Relaxed structures: amorphous Ge36Ga9Se55

A learned potential made each cell by melting and quenching, and DFT then relaxed it at 0 K.

A cell of the glass, with its volume free (Ga8Ge35Se53), relaxed in r2SCAN+rVV10:
96
Lattice="13.6523 0 0 0 13.6523 0 0 0 13.6523" pbc="T T T"
Se 12.869 7.088 0.001
Se 7.907 2.358 0.077
Ge 0.523 1.671 0.414
Se 11.985 3.124 0.431
Se 6.705 5.514 0.371
Ge 4.202 11.677 0.402
Se 7.442 10.108 0.48
Se 3.927 1.639 0.73
Ga 9.932 10.272 1.002
Ga 6.031 2.369 1.565
Se -0.001 10.412 1.708
Ge 12.59 5.106 1.762
Ge 12.514 12.45 1.762
Se 3.82 7.788 1.917
Se 10.15 12.393 1.974
Se 1.266 4.827 2.054
Ga 5.649 6.031 2.358
Se 10.328 8.415 2.379
Se 3.203 11.756 2.584
Se 6.881 0.338 2.81
Se 9.274 3.926 2.818
Se 5.392 3.808 3.438
Ga 12.302 9.376 3.409
Se 13.512 0.088 3.526
Ga 5.164 8.889 3.745
Ge 5.14 12.509 3.695
Ge 11.004 5.423 3.76
Ge 1.249 3.165 3.909
Se 6.959 7.209 4.024
Se 6.602 10.723 4.083
Se 0.028 7.564 4.151
Ge 7.717 4.042 4.691
Ge 7.741 1.485 4.899
Se 12.495 3.636 4.861
Se 9.816 0.322 5.201
Se 11.631 10.753 5.315
Se 3.631 8.094 5.412
Ge 13.468 12.215 5.42
Se 4.118 13.488 5.588
Se 2.312 4.52 5.812
Ge 5.336 6.164 5.821
Se 1.74 10.84 5.809
Ge 10.292 7.29 5.865
Ge 12.809 7.462 6.372
Ge 0.065 5.079 6.466
Ge 6.185 0.436 6.561
Se 8.966 9.012 6.931
Se 13.397 0.31 7.034
Se 9.559 5.31 7.343
Ge 0.684 9.315 7.386
Ge 4.592 9.255 7.445
Ge 9.325 13.297 7.411
Se 7.217 12.163 7.497
Ge 2.812 1.971 7.63
Se 5.93 7.144 8.081
Ge 5.465 4.321 8.319
Se 5.294 1.67 8.434
Se 9.146 1.795 8.508
Se 13.214 3.925 8.512
Se 2.566 8.224 8.629
Se 10.911 11.935 8.582
Ge 8.537 7.42 8.699
Se 2.966 4.215 9.052
Ga 11.21 5.08 9.074
Se 2.586 13.364 9.083
Ge 0.003 13.125 9.404
Se 0.068 10.537 9.477
Se 11.88 7.377 9.839
Ge 7.53 0.38 10.1
Ge 10.951 1.267 10.192
Se 8.101 9.927 10.153
Ge 2.483 10.217 10.264
Se 6.593 4.614 10.612
Ga 9.906 11.416 10.734
Se 10.515 3.762 11.024
Se 5.636 11.928 11.064
Ge 3.731 13.362 11.187
Ge 2.831 3.395 11.299
Se 0.727 2.207 11.491
Ge 6.845 2.32 11.633
Ge 0.748 6.572 11.56
Se 5.305 8.21 11.616
Se 9.408 13.498 11.832
Ge 12.8 4.182 11.985
Ge 11.137 7.836 12.044
Ge 4.493 1.829 12.11
Ge 7.64 8.801 12.161
Ga 5.204 5.818 12.251
Se 1.801 8.908 12.365
Se 11.301 10.228 12.446
Se 9.038 6.931 12.688
Se 2.868 5.284 12.769
Se 2.278 12.399 12.809
Se 12.77 13.458 13.279
Ge 6.57 12.497 13.377
Ge 3.929 9.162 13.514

A cell of the glass, with its volume free (Ga10Ge36Se55), relaxed in r2SCAN+rVV10:
101
Lattice="13.9714 0 0 0 13.9714 0 0 0 13.9714" pbc="T T T"
Ge 6.385 4.811 0.148
Ge 13.968 9.374 0.139
Ge 6.806 0.894 0.195
Se 4.601 10.506 0.174
Se 0.63 5.969 0.324
Ge 6.849 11.813 0.41
Ge 2.954 3.655 0.491
Se 11.751 4.557 0.538
Se 4.113 5.895 0.543
Se 11.656 9.935 0.519
Se 5.279 2.751 1.063
Ge 0.15 13.308 1.084
Se 2.624 13.72 1.216
Ge 6.54 8.052 1.409
Se 8.282 9.872 1.442
Ge 9.473 3.982 1.468
Ge 12.74 6.391 2.055
Ge 1.606 9.675 2.127
Ge 3.965 11.1 2.526
Se 10.866 2.026 2.569
Ge 11.885 10.688 2.724
Se 6.255 12.702 2.707
Ge 2.603 1.833 2.806
Se 10.359 12.535 2.768
Se 8.176 6.735 3.031
Se 0.158 11.485 3.097
Se 0.044 4.699 3.449
Se 5.299 9.02 3.374
Se 0.391 0.861 3.487
Ga 7.139 10.615 3.452
Ge 12.842 2.644 3.796
Se 7.296 2.884 3.9
Se 1.442 8.026 3.949
Se 4.553 5.503 4.172
Se 11.578 8.933 4.281
Ge 6.889 5.182 4.365
Se 4.201 0.637 4.647
Ge 9.68 2.478 4.938
Ge 9.779 12.39 5.048
Se 10.812 5.656 5.123
Ge 9.223 7.633 5.305
Se 8.207 10.717 5.604
Ge 0.967 9.34 5.908
Ge 6.16 1.475 6.02
Se 2.026 3.73 5.986
Ge 13.34 5.138 5.972
Se 12.005 12.268 6.046
Se 8.89 0.344 6.05
Se 12.443 2.697 6.139
Ge 3.942 5.053 6.453
Se 7.499 5.875 6.54
Ge 12.451 9.803 6.526
Ga 3.393 13.322 6.487
Se 4.782 9.214 6.564
Ge 2.9 10.821 6.613
Ge 9.552 4.332 6.849
Se 1.125 0.141 7.073
Se 1.297 7.584 7.536
Ge 3.644 7.314 7.628
Se 5.507 3.635 7.65
Ga 1.778 2.39 7.999
Se 5.015 13.852 8.242
Ge 10.518 8.891 8.341
Ga 11.666 12.644 8.454
Se 12.113 7.064 8.711
Ge 4.086 2.017 8.814
Se 9.212 12.246 8.827
Ge 10.164 5.711 8.938
Se 2.681 10.737 9.039
Ge 5.258 9.952 9.054
Ga 1.205 12.714 9.051
Se 0.255 3.631 9.283
Se 8.329 7.252 9.347
Se 13.338 11.18 9.262
Se 11.94 0.871 9.366
Se 8.163 2.059 9.475
Se 4.656 7.629 9.752
Ga 9.68 0.398 10.136
Se 10.707 4.4 10.913
Se 10.942 9.571 10.916
Se 1.596 0.121 10.955
Ge 4.849 2.485 11.138
Ge 9.334 11.343 11.07
Se 1.435 7.232 11.211
Ga 0.799 2.457 11.254
Ga 8.48 3.395 11.412
Ga 8.876 8.285 11.443
Se 6.278 4.481 11.517
Ge 13.016 13.723 11.641
Se 7.368 10.174 11.669
Se 2.888 3.671 11.925
Se 5.649 0.467 12.032
Se 9.721 13.291 12.329
Ge 13.481 7.353 12.598
Ga 11.238 6.078 12.678
Se 13.218 1.89 12.931
Se 0.821 11.407 13.036
Ge 3.187 12.365 12.989
Se 9.128 6.956 13.339
Se 8.926 2.304 13.523
Ge 2.436 7.643 13.472

A cell of the glass, with its volume free (Ga8Ge35Se54), relaxed in r2SCAN+rVV10:
97
Lattice="13.883 0 0 0 13.883 0 0 0 13.883" pbc="T T T"
Ge 1.423 13.345 0.442
Se 0.602 11.138 0.655
Se 4.939 11.845 0.676
Ge 6.755 2.635 0.819
Ge 1.475 6.858 0.794
Ge 11.919 5.579 0.941
Ge 7.39 11.991 0.889
Se 8.178 0.694 1.187
Ge 4.374 2.138 1.265
Ge 4.641 8.395 1.337
Se 6.958 8.586 1.277
Se 10.623 11.783 1.419
Ge 3.692 13.663 1.449
Se 0.109 4.616 1.695
Se 13.686 0.66 1.837
Se 3.823 6.195 1.782
Se 7.447 4.432 2.123
Ge 12.088 8.73 2.128
Ga 12.87 12.178 2.084
Se 10.711 6.662 2.721
Se 0.544 7.97 2.97
Se 4.071 3.251 3.402
Se 4.119 9.513 3.382
Se 7.34 11.891 3.393
Ge 9.71 11.71 3.623
Se 11.261 3.152 3.691
Ge 6.713 9.252 3.793
Se 3.274 13.212 3.782
Ga 0.898 0.042 3.931
Ge 0.609 5.663 3.979
Ge 3.558 7.072 4.295
Se 13.836 11.686 4.325
Ge 6.637 3.744 4.385
Ge 11.97 5.281 4.419
Se 7.379 1.305 4.45
Se 10.117 9.567 4.565
Ga 3.335 1.528 4.929
Se 10.537 13.503 4.935
Se 5.93 6.67 5.051
Ge 9.335 3.551 5.248
Se 0.981 1.94 5.318
Ge 12.354 12.485 6.14
Se 10.441 5.82 6.262
Se 2.141 8.809 6.482
Ge 11.331 10.271 6.532
Se 5.406 10.883 6.555
Ge 6.697 1.302 6.69
Se 12.716 8.373 6.679
Se 10.723 2.191 6.934
Se 4.363 1.138 7.044
Ge 5.551 7.048 7.401
Ge 4.222 9.106 7.561
Se 7.772 13.237 7.586
Ge 0.433 13.546 7.614
Ga 11.532 4.335 7.841
Se 7.294 3.315 7.867
Se 13.877 4.704 7.919
Se 4.172 5.207 7.914
Se 9.684 10.451 8.204
Se 7.735 7.34 8.296
Ge 0.533 8.978 8.281
Ge 5.483 12.42 8.48
Ge 9.206 2.236 8.858
Ge 0.361 11.342 8.98
Se 13.045 0.973 9.283
Ge 0.286 3.048 9.582
Ge 9.562 13.714 9.639
Se 2.659 2.585 9.75
Se 10.158 4.241 9.919
Ge 3.854 9.653 9.894
Se 11.752 7.285 9.955
Ga 10.876 9.564 10.031
Ge 4.398 4.69 10.344
Se 2.43 11.512 10.31
Ga 7.238 8.467 10.355
Se 6.003 10.582 10.45
Ge 6.109 1.486 10.71
Ge 0.093 8.237 10.772
Se 12.825 10.662 10.962
Se 2.419 6.028 11.209
Se 7.676 13.386 11.29
Ge 3.855 7.836 11.569
Se 13.659 3.95 11.716
Se 6.003 6.86 11.73
Se 9.145 9.271 11.753
Ga 11.418 3.234 11.866
Se 10.992 0.886 12.013
Ge 2.671 1.691 11.987
Ge 10.265 6.964 12.034
Se 0.839 0.201 12.155
Se 4.561 0.339 12.216
Se 7.417 3.127 12.398
Ga 8.772 1.069 12.767
Se 3.21 9.166 13.47
Se 12.323 7.579 13.552
Se 2.837 3.315 13.733
Se 10.396 4.092 13.877

A cell of the glass, with its volume free (Ga10Ge36Se55), relaxed in r2SCAN+rVV10:
101
Lattice="13.905 0 0 0 13.905 0 0 0 13.905" pbc="T T T"
Ge 7.863 10.143 0.265
Se 6.164 8.692 0.7
Ge 1.158 5.425 0.781
Ge 9.342 13.394 0.803
Ge 12.176 4.299 0.895
Se 12.742 6.521 1.089
Se 0.224 3.011 1.251
Ge 6.251 3.99 1.389
Se 11.801 0.189 1.488
Se 12.768 9.925 1.527
Ga 2.373 11.63 1.635
Se 4.676 12.474 1.623
Se 2.916 9.292 1.85
Ga 10.501 9.29 1.754
Se 10.164 3.735 2.09
Se 8.868 11.106 2.247
Se 5.156 6.086 2.423
Ge 5.267 10.056 2.613
Se 8.402 0.917 2.832
Se 4.326 2.347 2.814
Ge 3.161 4.59 2.799
Se 9.51 7.433 2.903
Ge 10.748 1.572 3.214
Se 1.137 12.809 3.394
Ga 13.197 11.117 3.501
Ge 1.76 7.941 3.762
Se 13.212 4.485 4.352
Ge 13.147 6.947 4.417
Se 7.396 3.953 4.646
Se 11.403 12.077 4.745
Ge 8.267 13.229 4.836
Ge 5.542 2.479 4.861
Ge 5.778 5.849 4.861
Ge 10.748 7.732 4.886
Se 0.548 9.697 5.11
Se 4.215 11.25 5.235
Ge 3.236 5.099 5.335
Se 6.944 8.137 5.349
Ge 1.881 11.703 5.547
Ge 11.27 2.518 5.73
Se 6.088 0.353 5.796
Ge 10.489 10.128 5.851
Se 13.456 1.236 6.015
Se 3.037 7.568 6.031
Ge 0.847 4.78 6.186
Ga 4.874 9.142 6.237
Se 9.799 6.069 6.451
Se 9.724 0.612 6.575
Se 4.026 3.203 6.562
Se 8.472 10.892 6.937
Se 13.689 6.821 7.014
Ge 0.689 12.924 7.54
Ge 7.662 1.72 7.555
Ge 0.206 2.9 7.62
Ge 7.99 7.589 7.691
Se 12.1 10.014 7.653
Se 2.848 0.147 7.825
Ga 11.691 5.898 8.049
Se 6.276 5.68 8.064
Se 5.505 9.589 8.507
Se 12.063 3.563 8.63
Ge 9.417 12.244 8.757
Ge 1.821 1.831 9.159
Ga 5.131 7.397 9.427
Ge 11.896 12.913 9.363
Se 7.508 13.729 9.385
Se 2.768 6.889 9.589
Ge 0.851 8.599 9.642
Se 1.735 11.051 9.615
Se 9.088 3.455 9.735
Ge 6.618 3.68 9.687
Ge 11.064 9.315 9.66
Se 3.428 3.42 9.82
Ge 4.206 11.664 9.838
Se 11.196 7.03 10.167
Se 8.968 10.354 10.381
Ga 8.836 1.355 10.853
Se 0.701 0.906 11.046
Se 12.405 10.866 10.981
Se 10.9 0.211 11.359
Se 6.356 7.514 11.434
Se 4.363 0.152 11.784
Ge 6.624 5.197 11.794
Se 4.222 10.216 12.025
Ge 2.774 7.018 12.149
Ga 1.84 10.576 12.094
Ge 2.894 3.262 12.179
Se 1.136 5.023 12.178
Se 0.649 8.488 12.2
Ge 10.331 11.328 12.399
Se 11.482 3.596 12.586
Se 7.37 11.996 12.755
Ge 2.319 0.861 13.014
Se 7.815 1.65 13.039
Ge 12.757 1.39 13.2
Ga 4.989 12.232 13.159
Se 4.667 4.634 13.269
Se 9.779 8.895 13.326
Ga 9.269 3.411 13.632
Se 1.002 12.153 13.646
Se 8.141 5.519 13.669

A cell of the glass, with its volume free (Ga8Ge36Se55), relaxed in r2SCAN+rVV10:
99
Lattice="13.8027 0 0 0 13.8027 0 0 0 13.8027" pbc="T T T"
Se 12.219 10.671 0.295
Se 0.837 0.485 0.433
Ge 0.831 2.991 0.559
Se 6.538 10.116 0.761
Ge 5.094 12.272 0.783
Ge 11.527 8.236 0.873
Se 7.134 5.441 1.083
Ge 12.101 3.05 1.169
Se 4.405 1.821 1.303
Se 3.001 5.476 1.288
Se 11.012 5.195 1.689
Se 2.519 9.287 1.744
Se 9.45 12.493 1.98
Ga 7.909 10.782 2.631
Se 7.642 2.139 2.738
Ga 3.547 3.499 2.654
Ge 1.052 0.441 2.753
Ga 3.369 7.299 2.846
Se 9.069 8.539 2.818
Ge 5.691 0.409 2.859
Ge 7.292 6.788 2.973
Ge 13.422 7.84 2.988
Ge 11.413 1.717 3.194
Ge 9.267 0.533 3.469
Se 1.51 2.628 3.742
Ge 1.843 10.421 3.694
Se 2.619 12.693 3.727
Se 12.771 13.632 3.707
Se 5.448 7.906 3.914
Ge 10.639 5.204 4.017
Se 13.395 10.028 4.132
Se 1.572 6.475 4.41
Se 4.911 4.297 4.483
Se 6.585 11.147 4.541
Se 8.358 5.471 4.715
Se 11.821 7.16 4.908
Ge 6.806 2.675 5.137
Se 11.472 3.254 5.08
Se 4.96 0.844 5.342
Ge 9.71 8.533 5.367
Se 10.522 10.835 5.374
Se 3.161 9.808 5.68
Se 8.812 0.272 5.833
Ge 3.332 2.713 5.778
Ge 8.388 11.716 5.95
Ge 2.27 7.705 6.287
Se 0.498 1.177 6.822
Ge 1.785 12.789 7.043
Ge 12.167 13.568 7.032
Se 4.007 6.402 7.246
Ge 6.047 9.209 7.233
Se 0.443 4.574 7.676
Se 10.681 5.766 7.778
Se 13.391 11.517 7.829
Se 7.226 7.086 7.896
Se 0.537 8.298 7.95
Ge 9.488 7.91 8.012
Se 7.708 10.957 8.059
Se 7.71 2.797 8.164
Ge 2.625 4.966 8.544
Se 3.609 2.905 8.964
Ga 9.387 4.216 9.009
Ge 1.255 1.768 9.245
Ge 13.689 6.224 9.321
Se 11.505 2.827 9.387
Ge 11.394 0.36 9.457
Se 4.462 9.461 9.51
Se 2.469 13.296 9.497
Ga 2.243 8.583 9.765
Se 5.669 0.395 9.861
Ge 6.09 5.338 9.932
Ga 0.437 12.124 10.012
Se 9.16 13.517 10.045
Ge 7.673 1.678 10.305
Se 2.128 6.281 10.61
Se 11.13 10.162 10.567
Ge 9.699 8.064 10.685
Ge 5.614 7.734 10.901
Se 7.479 9.389 10.932
Se 8.415 5.194 11.05
Ge 11.736 6.262 11.048
Se 1.252 10.196 11.35
Ge 6.37 12.296 11.417
Se 12.778 13.485 11.355
Ge 12.079 3.75 11.583
Se 0.576 3.424 11.953
Se 5.142 4.06 12.082
Ga 12.885 9.485 12.112
Ge 4.411 0.755 12.175
Se 4.024 11.986 12.331
Ge 7.583 3.179 12.513
Ge 10.581 11.913 12.461
Se 13.173 7.19 12.881
Se 4.399 7.958 12.915
Ge 8.485 10.168 13.041
Se 10.726 2.441 13.062
Se 9.453 7.88 13.296
Se 6.648 0.129 13.36
Ga 5.051 5.814 13.756

A cell of the glass, with its volume free (Ga10Ge36Se55), relaxed in r2SCAN+rVV10:
101
Lattice="13.9526 0 0 0 13.9526 0 0 0 13.9526" pbc="T T T"
Se 3.304 5.56 0.167
Ga 3.361 10.222 0.349
Se 9.102 10.657 0.353
Se 3.158 12.592 0.471
Se 9.799 4.694 0.576
Ga 6.844 11.27 0.552
Ga 11.675 6.58 0.673
Se 13.245 4.815 1.268
Ge 10.175 12.56 1.352
Ge 11.465 2.981 1.472
Se 13.553 8.222 1.621
Se 0.144 11.862 1.651
Ge 1.721 1.126 2.005
Se 3.993 2.199 2.105
Se 10.094 7.944 2.293
Se 8.775 0.124 2.544
Se 3.006 9.185 2.514
Se 5.861 11.675 2.701
Ge 11.942 11.49 2.779
Ge 12.027 9.061 3.36
Ge 5.411 9.304 3.445
Ga 1.719 11.044 3.39
Se 0.727 2.682 3.726
Ge 8.096 3.616 3.667
Se 7.152 6.024 3.698
Ge 2.956 3.296 3.916
Se 3.513 5.663 3.935
Se 2.9 13.067 3.928
Ga 7.752 12.441 4.025
Se 10.575 4.526 4.168
Ge 9.345 6.578 4.156
Se 12.251 13.037 4.505
Ge 5.971 1.71 4.615
Se 9.172 10.756 4.871
Se 13.862 6.082 5.173
Se 0.744 10.238 5.423
Ge 2.232 6.793 5.76
Se 4.806 10.046 5.82
Ge 4.143 12.397 5.844
Ge 12.563 8.544 5.936
Se 6.376 13.456 5.897
Se 3.951 2.452 5.956
Se 7.611 3.025 6.044
Se 11.466 1.978 6.059
Ge 4.93 4.963 6.225
Ge 10.542 12.327 6.188
Se 9.977 7.415 6.282
Ge 9.255 0.719 6.362
Ge 0.775 13.094 6.387
Ge 10.437 4.214 6.745
Ge 2.551 9.131 6.812
Ge 12.824 5.141 7.174
Ge 13.399 1.287 7.497
Ge 7.889 8.307 7.589
Se 11.594 10.615 7.622
Se 3.105 5.762 7.719
Se 0.565 3.473 7.829
Se 2.927 12.921 7.759
Se 7.319 5.991 8.348
Ge 13.633 11.751 8.283
Se 13.002 7.047 8.633
Se 7.528 11.574 8.654
Se 9.272 1.127 8.785
Se 0.753 9.877 9.345
Se 5.499 0.934 9.581
Se 9.457 8.728 9.579
Ge 7.554 13.716 9.614
Se 12.373 1.199 9.722
Ge 6.887 3.012 9.667
Se 2.516 2.009 10.045
Se 4.49 8.166 10.142
Ge 6.095 6.405 10.333
Ge 13.014 12.951 10.333
Se 10.583 4.749 10.413
Ge 0.333 3.065 10.458
Se 4.832 4.422 10.567
Se 4.202 11.669 10.736
Ge 8.325 10.648 10.805
Ga 12.621 6.163 10.852
Ga 9.487 6.883 11.149
Ga 1.818 10.968 11.158
Ge 5.832 9.803 11.251
Se 0.889 5.694 11.477
Se 11.127 12.015 11.476
Ge 8.188 0.11 12.019
Se 0.798 12.971 11.957
Se 7.772 2.496 12.172
Ge 3.286 2.022 12.293
Se 7.451 6.623 12.299
Ga 9.964 3.494 12.421
Se 11.456 7.717 12.433
Ge 4.156 13.485 12.458
Se 1.74 9.204 12.857
Se 11.658 1.816 12.952
Ge 10.415 13.666 13.076
Ge 4.878 3.922 13.262
Se 1.137 2.166 13.473
Ga 1.198 4.614 13.612
Se 6.389 13.533 13.587
Se 5.554 9.363 13.719
Ge 13.463 10.091 13.834
